Relaxed point defects in Pb2GeSe4O12 (P21/c)

Each is one defect in a periodic cell, named by the atoms that it adds and removes. Nearby atoms may have rearranged, and its site needn't be the most stable one. Unless it was free, the lattice is the bulk crystal's, which may come from another functional.

F in place of one O atom (FGe4O47Pb8Se16, charge +1), loosely relaxed in r2SCAN:
76
Lattice="9.0154 -6.6908 0.0102 -9.0154 -6.6908 -0.0102 1.0417 -6.6908 -9.2547" pbc="T T T"
Ge 1.019 -13.423 -9.206
Ge 1.036 -6.696 -9.247
O -0.497 -12.283 -9.072
O 8.52 -12.27 -9.064
O 4.347 -16.309 -8.8
O 4.289 -9.658 -8.844
Pb -3.933 -11.802 -8.378
O -6.919 -12.111 -8.275
Pb 5.081 -11.843 -8.341
O 2.069 -12.13 -8.247
Se 3.056 -15.474 -8.031
Se 3.043 -8.778 -8.032
O -2.096 -14.742 -7.659
O 0.532 -14.226 -7.587
O 0.564 -7.488 -7.599
O -2.064 -7.981 -7.525
Se -0.623 -15.534 -7.412
Se -0.592 -8.785 -7.349
O 3.967 -7.623 -7.202
O 3.925 -14.313 -7.144
O -2.382 -10.959 -6.698
O 6.611 -10.997 -6.688
Se -6.855 -12.101 -6.529
Se 2.164 -12.122 -6.508
O -5.393 -11.286 -6.37
O 0.981 -17.499 -6.295
O 3.64 -11.332 -6.346
O 1.023 -10.805 -6.264
Se -1.441 -12.125 -5.896
Se 7.505 -12.156 -5.823
O -0.638 -15.481 -5.667
O -0.534 -8.765 -5.6
Pb -3.501 -8.499 -5.565
Pb 5.471 -8.512 -5.528
O -2.693 -13.041 -5.134
O -2.78 -6.315 -5.047
O 1.952 -15.476 -4.878
O 2.055 -8.884 -4.767
Ge 9.457 -10.013 -4.668
Ge 0.531 -10.033 -4.615
O -0.993 -11.198 -4.488
O -1.028 -4.492 -4.457
O 3.863 -7.113 -4.165
O -5.173 -7.221 -4.029
Pb -4.23 -11.673 -3.859
Pb 4.6 -11.645 -3.668
O 1.601 -4.47 -3.675
O 1.576 -11.32 -3.635
Se -6.632 -7.877 -3.503
Se 2.56 -7.938 -3.394
O 0.026 -9.266 -2.969
O 0.043 -2.48 -3.037
O -2.605 -8.804 -2.887
O 6.42 -8.754 -2.91
Se -1.149 -7.985 -2.704
Se 7.851 -7.899 -2.718
O -5.911 -9.234 -2.535
O 3.422 -9.129 -2.542
O -2.858 -12.477 -2.082
O -2.883 -5.799 -2.053
Se 1.99 -4.044 -2.045
Se 1.638 -11.289 -1.885
O 3.24 -5.088 -1.791
O 3.098 -12.106 -1.704
O 0.475 -12.588 -1.635
F 0.452 -5.923 -1.529
Se -2 -11.302 -1.191
Se -1.99 -4.627 -1.199
O 7.957 -7.973 -0.978
Pb 4.963 -8.289 -0.87
O -1.078 -8.015 -0.948
Pb -4.011 -8.285 -0.801
O -3.275 -3.768 -0.45
O -3.29 -10.471 -0.417
O -7.502 -7.835 -0.173
O 1.528 -7.811 -0.149

F in place of one O atom (FGe4O47Pb8Se16, charge -1), loosely relaxed in r2SCAN:
76
Lattice="9.0154 -6.6908 0.0102 -9.0154 -6.6908 -0.0102 1.0417 -6.6908 -9.2547" pbc="T T T"
Ge 0.998 -13.487 -9.218
Ge 1.014 -6.703 -9.235
O -0.539 -12.356 -9.107
O 8.527 -12.238 -9.053
O 4.326 -9.557 -8.873
O 4.329 -16.383 -8.81
Pb 5.02 -11.759 -8.571
O 2.045 -12.187 -8.289
O -6.937 -12.116 -8.266
Pb -3.901 -11.843 -8.314
Se 3.038 -15.535 -8.045
Se 3.05 -8.768 -8.035
O -2.112 -14.681 -7.566
O 0.527 -14.269 -7.594
O 0.561 -7.504 -7.594
O -2.054 -8.01 -7.516
Se -0.681 -15.538 -7.361
Se -0.605 -8.813 -7.324
O 3.896 -14.33 -7.229
O 3.91 -7.593 -7.162
O 6.581 -10.931 -6.763
O -2.342 -10.997 -6.69
Se 2.183 -12.198 -6.545
Se -6.881 -12.102 -6.517
O 3.629 -11.356 -6.427
O -5.422 -11.28 -6.359
O 0.955 -17.511 -6.285
O 1.025 -10.884 -6.265
Se 7.436 -12.104 -5.888
Se -1.455 -12.167 -5.835
O -0.609 -15.47 -5.622
O -0.477 -8.785 -5.576
Pb 5.438 -8.454 -5.48
Pb -3.7 -8.383 -5.398
O -2.721 -13.029 -5.068
O 6.152 -12.925 -5.095
O 1.954 -15.556 -4.763
O 2.104 -8.957 -4.773
Ge 0.567 -10.092 -4.628
Ge 9.456 -10.045 -4.612
O -0.967 -11.215 -4.451
O -1.102 -4.472 -4.512
O 3.592 -13.637 -4.345
O 3.798 -7.1 -4.124
Pb 4.5 -11.632 -3.782
Pb -4.437 -11.554 -3.69
O 1.612 -11.357 -3.617
O 1.431 -4.537 -3.592
Se -6.394 -8.111 -3.358
Se 2.513 -7.961 -3.39
O -4.944 -9.006 -3.085
O 0.126 -9.308 -2.956
O 8.895 -9.199 -3.009
O -2.47 -8.799 -2.981
O 6.321 -8.683 -2.879
Se -1.021 -8.007 -2.72
Se 7.796 -7.886 -2.716
O 3.375 -9.114 -2.49
O -2.9 -5.832 -2.116
O -2.909 -12.44 -2.03
Se 1.832 -3.829 -1.973
Se 1.663 -11.328 -1.866
O 3.119 -12.137 -1.671
O 3.229 -4.868 -1.739
O 0.474 -12.611 -1.63
F 0.383 -6.114 -1.575
Se -1.979 -11.288 -1.199
Se -2.007 -4.686 -1.235
Pb -3.9 -8.217 -0.992
O -1.102 -8.092 -0.963
O 7.907 -7.95 -0.965
Pb 4.945 -8.329 -0.827
O -3.285 -3.819 -0.469
O -3.226 -10.392 -0.431
O 1.482 -7.92 -0.177
O -7.521 -7.825 -0.164
